Relaxed structures from a DFT study of interstitial H in LaAlO3 (R-3c)

They can include metastable forms and reference structures, such as a clean host or a free molecule. Learned potentials proposed many of the starting structures, and made any amorphous part.

A periodic cell (Al32HLa32O96, charge +1), relaxed in HSE06:
161
Lattice="0 0 -13.0697 0 -12.3752 4.3566 -10.7172 6.1876 4.3566" pbc="T T T"
O -1.4 -0.591 -11.924
La 0.001 -9.287 -9.797
La -2.553 -4.651 -9.761
O -0.148 -4.666 -9.764
O -1.279 -2.216 -9.79
La -5.365 0.017 -9.802
O -2.885 -0.049 -9.755
La -0.005 -0.005 -9.811
Al -5.353 -3.024 -8.669
Al -2.683 1.544 -8.712
O -2.488 -6.166 -7.652
O -5.143 -1.501 -7.655
O -7.851 3.113 -7.652
La -2.673 -10.828 -7.622
O -1.406 -8.639 -7.635
O -4.081 -8.342 -7.581
La -5.34 -6.212 -7.586
O -4.089 -3.996 -7.636
O -6.754 -3.69 -7.6
O -1.396 -3.71 -7.587
La -2.658 -1.541 -7.616
O -6.768 0.64 -7.638
O -1.411 0.647 -7.63
O -9.448 0.937 -7.595
O -4.086 0.962 -7.575
O -9.442 5.286 -7.639
Al -0.004 -9.286 -6.536
Al -2.681 -4.64 -6.528
Al -10.704 -0.006 -6.538
Al -5.357 0.008 -6.533
Al -0.006 -0.001 -6.538
Al -8.038 4.642 -6.538
O -1.278 -10.242 -5.495
O -3.954 -5.586 -5.484
O -6.627 -0.953 -5.493
O -1.271 -0.942 -5.484
La -8.044 1.544 -5.45
O -9.311 3.709 -5.481
O -3.954 -9.936 -5.441
O -5.541 -7.752 -5.419
O -0.201 -7.759 -5.407
La -2.682 -7.742 -5.439
O -6.627 -5.286 -5.444
O -1.277 -5.286 -5.428
O -8.229 -3.121 -5.42
La -5.358 -3.098 -5.44
O -2.868 -3.113 -5.418
La -0.002 -3.1 -5.436
O -9.304 -0.652 -5.445
O -3.948 -0.637 -5.432
O -5.565 1.519 -5.413
La -2.679 1.542 -5.449
Al -5.358 -6.186 -4.354
Al -8.034 -1.548 -4.364
Al -2.678 -1.546 -4.357
Al -10.701 3.1 -4.35
Al -5.355 3.082 -4.37
Al -0.006 -6.183 -4.349
La -5.358 -9.277 -3.266
La -0.006 -9.274 -3.276
O -2.478 -9.246 -3.315
O -4.088 -7.08 -3.265
O -10.517 -4.615 -3.306
La -8.041 -4.638 -3.275
O -5.173 -4.618 -3.296
La -2.678 -4.633 -3.261
O -6.768 -2.451 -3.281
O -1.406 -2.452 -3.277
La -10.704 -0.004 -3.252
O -7.847 0.025 -3.303
La -5.355 0.004 -3.278
O -2.483 0.015 -3.291
O -9.435 2.203 -3.273
O -4.08 2.182 -3.287
La -8.062 4.626 -3.279
O -10.538 4.665 -3.3
O -6.763 -6.789 -3.23
O -1.412 -6.77 -3.199
O -4.084 -2.155 -3.231
O -9.444 -2.145 -3.226
O -6.757 2.501 -3.221
Al -2.689 -7.733 -2.168
Al -5.361 -3.092 -2.197
Al -0.001 -3.095 -2.179
Al -2.678 1.545 -2.181
Al -8.036 1.552 -2.179
O -3.953 -8.705 -1.152
O -0.172 -10.846 -1.063
O -6.631 -8.376 -1.083
O -1.28 -8.376 -1.073
O -8.227 -6.202 -1.066
La -5.382 -6.186 -1.112
La -0.002 -6.183 -1.09
O -1.282 -4.055 -1.137
O -6.635 -4.024 -1.12
O -9.315 -3.735 -1.08
O -3.967 -3.733 -1.067
O -5.552 -1.556 -1.074
O -0.199 -1.572 -1.054
La -8.066 -1.541 -1.106
La -2.669 -1.539 -1.098
O -9.318 0.598 -1.137
O -3.959 0.616 -1.133
O -6.637 0.906 -1.08
La -5.355 3.062 -1.08
O -2.918 -6.214 -0.995
O -8.237 3.067 -1.049
Al -0.004 -9.278 0
Al -8.043 -4.646 0
Al -2.693 -4.621 0.027
Al -5.36 0.025 -0.011
Al -8.035 4.639 -0.002
O -5.128 -7.727 1.016
La -5.402 -2.967 0.971
O -2.463 -3.047 1.032
La 0.001 -12.374 1.093
O -1.399 -9.892 1.128
La -2.645 -7.75 1.09
O -6.774 -5.573 1.095
O -1.423 -5.532 1.106
O -9.45 -5.243 1.126
O -7.856 -3.077 1.065
O -9.447 -0.902 1.076
O -4.083 -0.885 1.069
O -6.758 -0.617 1.116
O -10.516 1.574 1.055
La -8.039 1.552 1.09
O -5.175 1.573 1.055
O -6.763 3.743 1.083
O -9.443 4.048 1.133
O -4.14 -5.142 1.256
Al -5.386 -6.328 2.126
Al -2.685 -1.562 2.177
Al -8.043 -1.541 2.181
Al -5.359 3.092 2.18
H -4.864 -4.515 2.664
O -6.625 -7.162 3.212
O -1.272 -7.117 3.236
O -3.971 -2.551 3.194
O -9.318 -2.483 3.229
O -6.634 2.155 3.228
O -1.275 -11.474 3.281
O -2.867 -9.297 3.291
O -9.307 -6.831 3.269
O -3.97 -6.825 3.278
O -5.566 -4.656 3.326
La -8.115 -4.638 3.253
O -6.628 -2.179 3.282
O -8.231 -0.013 3.285
O -9.314 2.455 3.278
La -8.041 4.638 3.265
Al 0.001 -12.374 4.356
Al -2.682 -7.736 4.356
Al -8.039 1.548 4.355
O -7.83 -6.158 5.394
O -9.438 -3.994 5.427
O -10.539 -1.525 5.416
La -8.044 -1.54 5.446
La -10.706 3.105 5.433
Al -8.031 -4.641 6.524
O -9.311 -5.59 7.572

A periodic cell (Al32HLa32O96, charge -1), relaxed in HSE06:
161
Lattice="0 0 -13.0697 0 -12.3752 4.3566 -10.7172 6.1876 4.3566" pbc="T T T"
O -1.354 -0.638 -11.896
Al -2.68 -1.55 -10.883
La -0.007 -9.273 -9.795
O -0.23 -4.639 -9.805
La -5.365 0.005 -9.798
O -2.894 0.002 -9.805
La -0.012 -0.007 -9.798
La -8.046 4.644 -9.797
O -1.323 -2.18 -9.722
Al -0.002 -3.094 -8.714
O -6.686 0.675 -7.751
O -1.381 -8.65 -7.692
O -4.035 -3.998 -7.701
O -1.368 0.632 -7.688
O -9.396 5.275 -7.697
La -5.357 -6.188 -7.621
O -2.471 -6.183 -7.62
O -6.733 -3.735 -7.564
O -5.155 -1.536 -7.634
La -2.681 -1.536 -7.597
O -4.056 0.939 -7.588
La -10.708 3.09 -7.615
O -7.827 3.098 -7.632
La -5.357 3.087 -7.626
O -4.045 -8.363 -7.548
O -1.355 -3.728 -7.543
O -9.378 0.898 -7.531
Al -0.011 -9.283 -6.535
Al -2.679 -4.635 -6.529
Al -5.362 0.006 -6.544
Al -8.04 4.632 -6.53
O -6.845 -0.82 -5.649
O -1.316 -10.202 -5.515
O -4.01 -5.547 -5.518
La -5.39 -3.132 -5.471
O -1.272 -0.925 -5.507
O -3.867 -0.564 -5.48
La -2.684 1.55 -5.456
O -5.565 1.55 -5.457
O -9.369 3.724 -5.529
O -3.996 -9.907 -5.387
O -5.575 -7.735 -5.442
La -2.693 -7.728 -5.442
O -0.229 -7.741 -5.436
O -6.708 -5.307 -5.362
O -1.328 -5.279 -5.361
O -8.261 -3.099 -5.442
O -2.876 -3.09 -5.439
La -0.008 -3.096 -5.444
La -8.039 1.512 -5.447
O -9.43 -0.654 -5.342
Al -2.683 -10.825 -4.362
Al -0.003 -6.19 -4.353
Al -8.053 -1.55 -4.357
H -5.362 -1.549 -4.354
Al -2.668 -1.547 -4.353
Al -5.364 -6.192 -4.347
O -1.291 -2.443 -3.368
O -2.461 -9.273 -3.276
O -4.033 -7.093 -3.346
O -10.513 -4.643 -3.267
La -8.038 -4.647 -3.253
O -5.156 -4.648 -3.253
La -2.682 -4.61 -3.262
La -10.713 -0.002 -3.266
O -7.845 -0.007 -3.271
O -2.461 0.002 -3.267
O -9.393 2.181 -3.348
O -4.013 2.209 -3.348
O -10.492 4.643 -3.273
La -8.029 4.63 -3.267
O -6.712 -6.833 -3.177
O -1.353 -6.821 -3.181
O -6.855 -2.534 -3.229
O -9.449 -2.172 -3.203
La -5.331 0.036 -3.237
O -6.711 2.45 -3.191
O -3.876 -2.277 -3.061
Al -2.681 -7.73 -2.18
Al -5.36 -3.103 -2.166
Al -8.043 1.538 -2.181
O -4.009 -8.64 -1.176
O -1.343 -3.995 -1.178
O -9.366 0.63 -1.166
O -0.208 -10.83 -1.086
O -8.261 -6.199 -1.077
La -5.364 -6.185 -1.084
O -2.894 -6.196 -1.078
La -0.013 -6.188 -1.094
O -6.665 -4.037 -1.121
La -8.04 -1.561 -1.112
O -5.567 -1.561 -1.075
La -2.684 -1.561 -1.078
O -0.209 -1.551 -1.083
O -3.988 0.638 -1.145
O -8.25 3.086 -1.09
La -5.364 3.091 -1.088
O -6.688 -8.379 -1.007
O -1.325 -8.372 -1.013
O -4.035 -3.772 -0.959
O -9.353 -3.729 -1.021
O -6.686 0.901 -1.009
Al -5.357 -9.281 -0.006
Al -0.002 -9.283 0.002
Al -8.038 -4.648 0.009
Al -2.684 -4.648 0.01
Al -5.358 -0.008 0.007
Al -0.002 -0.002 0.001
O -6.725 -5.566 1.034
O -1.344 -5.546 1.001
O -9.399 -0.917 1.013
O -4.037 -0.917 1.022
O -6.703 3.733 1.001
O -5.146 -7.738 1.089
La -2.676 -7.742 1.088
La -10.71 -3.09 1.088
O -7.827 -3.099 1.095
La -5.357 -3.102 1.088
O -2.46 -3.1 1.1
O -10.491 1.541 1.095
La -8.028 1.543 1.084
O -5.144 1.546 1.086
La -2.674 1.54 1.087
La -10.714 6.176 1.085
O -1.35 -9.917 1.173
O -9.405 -5.27 1.162
O -4.024 -5.295 1.194
O -6.717 -0.637 1.166
O -9.365 3.998 1.18
Al -2.67 -10.828 2.181
Al -10.711 -6.19 2.182
Al -5.361 -6.195 2.187
Al -0.012 -6.191 2.182
Al -8.041 -1.548 2.174
Al -10.709 3.094 2.179
O -6.676 -7.11 3.195
O -1.356 -7.095 3.18
O -9.368 -2.459 3.186
O -4.004 -2.46 3.194
O -6.698 2.198 3.166
O -1.322 -11.466 3.346
O -2.899 -9.284 3.273
O -9.34 -6.822 3.339
La -8.047 -4.638 3.273
O -5.577 -4.643 3.274
La -2.693 -4.64 3.277
O -6.684 -2.18 3.339
O -8.262 0.003 3.26
O -4.018 -6.83 3.359
O -9.378 2.449 3.359
Al -8.031 -7.737 4.357
Al -2.691 -7.735 4.36
Al -5.364 -3.089 4.354
Al -8.037 1.551 4.35
O -7.822 -6.188 5.444
O -9.4 -4.007 5.371
O -10.513 -1.547 5.443
La -8.037 -1.536 5.438
Al -5.36 -9.278 6.529
Al -8.052 -4.644 6.536
O -9.371 -5.555 7.544

A periodic cell (Al32HLa32O96, charge +1), relaxed in DD-r2SCAN (22.6% exact exchange):
161
Lattice="0 0 -13.0462 0 -12.3347 4.3487 -10.6821 6.1673 4.3487" pbc="T T T"
Al 0 -0.001 -13.043
La -2.665 1.539 -11.955
O -1.378 -0.62 -11.898
Al -5.341 3.079 -10.867
O -1.293 -2.25 -9.774
La -5.347 0.014 -9.784
La -0.004 -0.004 -9.789
O -0.113 -4.658 -9.736
La -2.536 -4.637 -9.739
O -2.838 -0.056 -9.728
Al -5.337 -3.019 -8.653
Al -2.675 1.536 -8.694
O -1.38 -8.57 -7.612
O -4.048 -8.346 -7.56
La -5.327 -6.197 -7.568
O -2.52 -6.143 -7.644
O -4.054 -3.943 -7.616
O -6.711 -3.714 -7.582
O -1.371 -3.728 -7.566
O -5.171 -1.494 -7.649
La -2.653 -1.538 -7.599
O -6.725 0.68 -7.616
O -1.386 0.682 -7.61
O -9.396 0.903 -7.572
O -4.052 0.925 -7.555
O -7.866 3.108 -7.646
La -5.341 3.084 -7.606
O -9.392 5.309 -7.616
Al -0.004 -9.258 -6.522
Al -2.672 -4.628 -6.513
Al -10.668 -0.009 -6.523
Al -5.34 0.005 -6.518
Al -0.006 -0.003 -6.523
Al -8.012 4.624 -6.523
O -1.295 -10.181 -5.486
O -3.961 -5.54 -5.475
O -6.627 -0.922 -5.484
O -1.288 -0.913 -5.476
O -9.3 3.722 -5.473
O -3.962 -9.947 -5.432
O -5.483 -7.735 -5.398
La -2.671 -7.717 -5.426
O -0.159 -7.742 -5.386
O -6.626 -5.313 -5.436
O -1.292 -5.314 -5.421
La -10.68 -3.091 -5.429
O -8.159 -3.118 -5.4
La -5.34 -3.089 -5.427
O -2.818 -3.113 -5.396
La -0.001 -3.091 -5.424
O -9.295 -0.694 -5.435
O -3.957 -0.683 -5.426
La -8.013 1.537 -5.437
O -5.503 1.506 -5.391
La -2.671 1.536 -5.435
Al -8.007 -1.545 -4.354
Al -5.338 3.071 -4.358
Al -5.341 -6.168 -4.343
Al -0.006 -6.165 -4.338
Al -2.67 -1.543 -4.346
Al -10.665 3.089 -4.339
O -2.511 -9.214 -3.312
La -0.008 -9.248 -3.265
O -4.054 -7.018 -3.252
O -10.525 -4.596 -3.306
La -8.016 -4.625 -3.266
O -5.196 -4.599 -3.297
La -2.67 -4.621 -3.253
O -6.725 -2.403 -3.269
O -1.381 -2.403 -3.263
O -7.861 0.028 -3.302
La -5.339 0 -3.268
O -2.518 0.021 -3.293
La -0.001 -0.002 -3.256
O -9.385 2.234 -3.26
O -4.048 2.218 -3.27
La -8.036 4.61 -3.27
O -10.541 4.653 -3.299
O -6.721 -6.798 -3.218
O -1.389 -6.78 -3.188
O -9.392 -2.171 -3.214
O -4.051 -2.18 -3.218
La -10.668 -0.01 -3.243
O -6.717 2.462 -3.21
Al -2.68 -7.71 -2.161
Al -5.344 -3.084 -2.19
Al -0.002 -3.087 -2.172
Al -8.01 1.545 -2.173
Al -2.67 1.538 -2.174
O -3.96 -8.648 -1.148
O -6.63 -8.395 -1.084
O -1.296 -8.391 -1.073
O -8.159 -6.192 -1.05
La -5.361 -6.167 -1.107
La -0.002 -6.164 -1.084
O -6.634 -3.985 -1.121
O -1.297 -4.015 -1.136
O -9.305 -3.769 -1.081
O -3.975 -3.766 -1.066
O -5.494 -1.558 -1.062
La -8.038 -1.538 -1.1
La -2.659 -1.537 -1.092
O -9.306 0.623 -1.134
O -3.964 0.639 -1.13
O -6.633 0.861 -1.081
La -5.338 3.052 -1.076
O -0.136 -10.819 -1.049
O -2.868 -6.201 -0.984
O -0.157 -1.576 -1.04
O -8.169 3.049 -1.037
Al -0.004 -9.25 0.003
Al -8.017 -4.632 0.003
Al -2.684 -4.609 0.029
Al -5.343 0.021 -0.008
Al -8.01 4.622 0.001
O -5.157 -7.695 1.009
La -5.385 -2.968 0.977
O -2.493 -3.034 1.025
O -10.524 1.573 1.047
O -5.198 1.57 1.049
O -1.376 -9.888 1.133
La -2.642 -7.727 1.093
O -6.73 -5.508 1.101
O -1.395 -5.476 1.109
O -9.399 -5.257 1.13
O -7.87 -3.06 1.054
O -9.398 -0.859 1.084
O -4.055 -0.85 1.076
O -6.72 -0.642 1.12
La -8.016 1.545 1.09
O -6.719 3.771 1.087
O -9.392 4.002 1.138
O -4.102 -5.158 1.258
Al -5.371 -6.304 2.126
Al -2.677 -1.56 2.175
Al -8.018 -1.539 2.179
H -4.824 -4.508 2.663
O -6.626 -7.106 3.206
O -1.289 -7.068 3.229
O -9.306 -2.451 3.221
O -3.977 -2.518 3.188
O -6.633 2.174 3.22
O -1.291 -11.481 3.271
O -2.817 -9.276 3.298
O -9.298 -6.852 3.263
O -3.979 -6.849 3.27
O -5.51 -4.652 3.331
La -8.081 -4.624 3.251
O -6.627 -2.222 3.27
O -8.162 -0.025 3.294
O -9.304 2.4 3.269
La -8.015 4.621 3.263
Al -8.013 1.541 4.35
Al -2.673 -7.713 4.352
O -7.848 -6.135 5.382
O -9.388 -3.942 5.426
O -10.541 -1.517 5.401
La -8.018 -1.538 5.438
La -10.672 3.092 5.427
Al -8.005 -4.628 6.515
O -9.301 -5.544 7.559

A periodic cell (Al32HLa32O96, charge -1), relaxed in DD-r2SCAN (22.6% exact exchange):
161
Lattice="0 0 -13.0462 0 -12.3347 4.3487 -10.6821 6.1673 4.3487" pbc="T T T"
O -1.341 -0.666 -11.89
Al -2.67 -1.542 -10.866
La -0.004 -9.243 -9.779
La -2.678 -4.623 -9.777
O -0.182 -4.622 -9.789
La -5.343 0.006 -9.782
O -2.839 0.004 -9.79
La -0.006 -0.004 -9.782
O -1.324 -2.203 -9.72
Al 0 -3.082 -8.699
O -1.369 -8.59 -7.666
O -4.011 -3.952 -7.676
O -6.659 0.704 -7.723
O -1.355 0.662 -7.663
O -9.358 5.29 -7.671
O -4.024 -8.366 -7.551
La -5.341 -6.165 -7.608
O -2.506 -6.162 -7.607
O -6.7 -3.751 -7.563
O -5.179 -1.528 -7.623
La -2.673 -1.53 -7.589
O -4.035 0.908 -7.591
La -10.677 3.083 -7.605
O -7.845 3.089 -7.617
La -5.341 3.08 -7.614
O -1.342 -3.746 -7.545
O -9.341 0.867 -7.535
Al -0.01 -9.25 -6.524
Al -2.668 -4.619 -6.518
Al -5.342 0.01 -6.535
Al -8.013 4.621 -6.52
O -6.82 -0.787 -5.62
O -1.318 -10.134 -5.493
O -3.999 -5.498 -5.494
La -5.362 -3.114 -5.457
O -1.273 -0.888 -5.483
O -3.86 -0.589 -5.485
O -5.504 1.55 -5.451
O -9.344 3.748 -5.505
O -3.989 -9.903 -5.393
La -8.014 -7.703 -5.432
O -5.511 -7.706 -5.435
La -2.678 -7.701 -5.434
O -0.182 -7.712 -5.429
O -6.688 -5.312 -5.366
O -1.328 -5.291 -5.367
O -8.191 -3.084 -5.434
O -2.817 -3.078 -5.432
La -0.004 -3.083 -5.435
O -9.402 -0.68 -5.35
La -8.01 1.516 -5.44
La -2.672 1.543 -5.447
Al -2.673 -10.787 -4.355
Al -5.344 -6.168 -4.341
Al -0.001 -6.168 -4.346
Al -8.028 -1.543 -4.349
H -5.344 -1.541 -4.348
Al -2.655 -1.54 -4.347
O -2.496 -9.242 -3.27
O -4.012 -7.038 -3.326
O -10.521 -4.627 -3.26
La -2.674 -4.6 -3.257
O -1.283 -2.403 -3.346
La -10.68 -0.001 -3.262
O -7.866 -0.005 -3.265
O -2.493 0.001 -3.262
O -9.355 2.208 -3.329
O -3.996 2.229 -3.33
O -10.502 4.629 -3.267
La -8.005 4.618 -3.262
O -6.683 -6.839 -3.189
O -1.34 -6.831 -3.191
La -8.012 -4.626 -3.25
O -5.18 -4.633 -3.245
O -6.825 -2.495 -3.211
O -9.411 -2.195 -3.214
La -5.321 0.032 -3.239
O -6.685 2.415 -3.202
O -3.865 -2.296 -3.078
Al -2.671 -7.704 -2.176
Al -5.341 -3.093 -2.161
Al -8.016 1.536 -2.178
O -4.001 -8.579 -1.159
O -1.342 -3.95 -1.161
O -9.342 0.663 -1.151
O -0.162 -10.791 -1.087
O -8.188 -6.175 -1.077
La -5.342 -6.163 -1.083
O -2.839 -6.172 -1.079
La -0.007 -6.167 -1.092
O -6.648 -3.991 -1.105
La -8.01 -1.553 -1.107
O -5.505 -1.555 -1.074
La -2.672 -1.553 -1.083
O -0.162 -1.543 -1.083
O -3.983 0.668 -1.133
O -8.178 3.079 -1.09
La -5.343 3.082 -1.088
O -6.672 -8.379 -1.021
O -1.326 -8.373 -1.025
O -4.024 -3.786 -0.974
O -9.328 -3.745 -1.033
O -6.672 0.869 -1.021
Al -0.001 -9.251 0.001
Al -5.339 -9.25 -0.007
Al -8.01 -4.631 0.008
Al -2.674 -4.631 0.008
Al -5.339 -0.007 0.004
Al -0.001 0 0
O -6.695 -5.515 1.045
O -1.332 -5.495 1.013
O -9.359 -0.88 1.024
O -4.015 -0.88 1.03
O -6.674 3.754 1.013
O -5.172 -7.712 1.088
La -2.669 -7.714 1.085
O -9.365 -5.284 1.145
La -10.677 -3.079 1.086
O -7.845 -3.087 1.093
La -5.341 -3.089 1.086
O -2.495 -3.088 1.097
O -6.687 -0.666 1.149
O -10.501 1.539 1.092
La -8.005 1.54 1.081
O -5.171 1.542 1.083
La -2.668 1.538 1.084
La -10.68 6.16 1.083
O -1.338 -9.916 1.154
O -4.003 -5.307 1.175
O -9.327 3.955 1.161
Al -2.662 -10.792 2.175
Al -10.674 -6.168 2.177
Al -5.342 -6.172 2.183
Al -0.01 -6.169 2.176
Al -8.013 -1.541 2.17
Al -10.673 3.086 2.174
O -6.66 -7.052 3.203
O -1.356 -7.038 3.188
O -9.343 -2.417 3.193
O -3.997 -2.417 3.201
O -6.68 2.225 3.174
O -1.324 -11.459 3.325
O -2.844 -9.252 3.263
O -9.315 -6.828 3.319
O -4.01 -6.837 3.337
La -8.015 -4.621 3.266
O -5.512 -4.625 3.267
O -6.668 -2.203 3.32
O -8.188 0.005 3.253
O -9.351 2.412 3.337
Al -8.003 -7.71 4.348
Al -5.344 -3.077 4.346
Al -8.01 1.548 4.341
Al -2.681 -7.708 4.35
O -7.84 -6.166 5.435
O -9.36 -3.959 5.373
O -10.521 -1.54 5.433
La -8.012 -1.53 5.432
Al -5.342 -9.245 6.516
Al -8.022 -4.625 6.524
O -9.345 -5.502 7.545

A periodic cell (Al32HLa32O96, charge +1), relaxed in r2SCAN:
161
Lattice="0 0 -13.1111 0 -12.3986 4.3704 -10.7375 6.1993 4.3704" pbc="T T T"
Al 0 -0.001 -13.108
O -1.394 -0.614 -11.96
La -2.679 1.547 -12.014
Al -5.369 3.095 -10.921
La -2.553 -4.661 -9.787
O -0.127 -4.678 -9.791
O -1.291 -2.244 -9.82
O -2.866 -0.051 -9.782
La -5.375 0.015 -9.831
La -0.004 -0.005 -9.838
Al -5.363 -3.034 -8.696
Al -2.688 1.545 -8.737
O -1.397 -8.634 -7.653
O -2.519 -6.179 -7.675
O -4.084 -3.981 -7.654
O -5.182 -1.506 -7.679
O -6.769 0.663 -7.656
O -7.892 3.119 -7.676
O -9.449 5.318 -7.657
O -4.078 -8.38 -7.602
La -5.353 -6.227 -7.608
O -6.755 -3.724 -7.626
O -1.387 -3.739 -7.608
La -2.667 -1.546 -7.638
O -1.403 0.668 -7.649
O -9.454 0.917 -7.615
O -4.083 0.94 -7.597
La -5.369 3.1 -7.644
Al -0.005 -9.306 -6.554
Al -10.724 -0.009 -6.556
Al -5.367 0.005 -6.551
Al -0.006 -0.003 -6.555
Al -8.053 4.648 -6.556
Al -2.686 -4.652 -6.545
O -1.292 -10.243 -5.509
O -3.973 -9.98 -5.457
La -2.686 -7.758 -5.453
O -3.973 -5.578 -5.498
O -6.651 -5.321 -5.461
La -10.735 -3.107 -5.456
La -5.368 -3.105 -5.455
La -0.002 -3.107 -5.451
O -6.652 -0.936 -5.506
O -1.285 -0.926 -5.498
O -9.334 -0.679 -5.461
O -3.968 -0.666 -5.45
La -8.056 1.545 -5.464
La -2.685 1.544 -5.462
O -9.34 3.733 -5.495
O -5.526 -7.771 -5.431
O -0.176 -7.777 -5.419
O -1.29 -5.322 -5.445
O -8.217 -3.13 -5.434
O -2.847 -3.124 -5.43
O -5.548 1.518 -5.425
Al -5.368 -6.2 -4.365
Al -0.006 -6.197 -4.36
Al -8.049 -1.553 -4.375
Al -2.683 -1.551 -4.368
Al -10.721 3.104 -4.361
Al -5.365 3.086 -4.38
O -2.509 -9.266 -3.323
La -0.007 -9.295 -3.282
O -4.084 -7.072 -3.27
O -10.564 -4.625 -3.316
La -8.057 -4.649 -3.282
O -5.209 -4.628 -3.306
La -2.684 -4.645 -3.268
O -6.77 -2.435 -3.286
O -1.398 -2.435 -3.281
La -10.724 -0.009 -3.259
O -7.887 0.024 -3.312
La -5.366 0.001 -3.285
O -2.515 0.015 -3.302
La 0 -0.002 -3.272
O -9.443 2.227 -3.278
O -4.077 2.209 -3.29
La -8.078 4.633 -3.286
O -10.582 4.672 -3.309
O -6.765 -6.824 -3.238
O -1.405 -6.805 -3.207
O -9.45 -2.173 -3.234
O -4.081 -2.182 -3.239
O -6.76 2.484 -3.23
Al -2.694 -7.751 -2.172
Al -5.372 -3.1 -2.201
Al -0.002 -3.103 -2.183
Al -2.683 1.546 -2.185
Al -8.051 1.553 -2.183
O -3.972 -8.704 -1.15
O -0.15 -10.871 -1.061
O -6.656 -8.419 -1.087
O -1.294 -8.417 -1.077
O -8.217 -6.218 -1.063
La -5.39 -6.199 -1.113
La -0.003 -6.197 -1.089
O -6.659 -4.015 -1.122
O -1.296 -4.046 -1.137
O -9.344 -3.768 -1.083
O -3.987 -3.767 -1.07
O -5.537 -1.562 -1.073
O -0.174 -1.579 -1.052
La -8.08 -1.546 -1.106
La -2.674 -1.544 -1.097
O -9.346 0.617 -1.136
O -3.977 0.634 -1.132
O -6.66 0.883 -1.084
La -5.365 3.067 -1.081
O -2.899 -6.229 -0.994
O -8.227 3.069 -1.048
Al -0.004 -9.298 0.003
Al -8.059 -4.657 0.003
Al -2.698 -4.632 0.029
Al -5.371 0.022 -0.008
Al -8.051 4.646 0.001
O -5.167 -7.742 1.021
O -2.492 -3.054 1.037
La -5.414 -2.979 0.98
O -1.392 -9.931 1.134
La -2.654 -7.767 1.098
O -6.776 -5.559 1.104
O -1.412 -5.523 1.113
O -9.457 -5.275 1.131
O -7.896 -3.083 1.068
O -9.455 -0.883 1.086
O -4.083 -0.87 1.079
O -6.763 -0.638 1.121
O -10.563 1.576 1.059
La -8.056 1.553 1.096
O -5.211 1.574 1.06
O -6.764 3.771 1.091
O -9.45 4.033 1.139
O -4.134 -5.176 1.26
Al -5.399 -6.341 2.137
Al -2.691 -1.567 2.187
Al -8.059 -1.547 2.19
H -4.852 -4.533 2.663
O -6.651 -7.154 3.227
O -1.286 -7.114 3.249
O -9.345 -2.472 3.242
O -3.987 -2.535 3.21
O -6.658 2.176 3.241
O -1.289 -11.522 3.29
O -2.847 -9.319 3.307
O -9.337 -6.868 3.281
O -3.99 -6.867 3.288
O -5.549 -4.668 3.339
La -8.124 -4.649 3.267
O -6.652 -2.211 3.29
O -8.221 -0.019 3.302
O -9.343 2.433 3.288
La -8.056 4.645 3.278
Al -2.687 -7.753 4.373
Al -8.055 1.549 4.372
O -7.873 -6.172 5.415
O -10.582 -1.53 5.435
O -9.446 -3.981 5.45
La -8.059 -1.546 5.465
La -10.727 3.108 5.454
Al -8.047 -4.653 6.547
O -9.34 -5.583 7.6
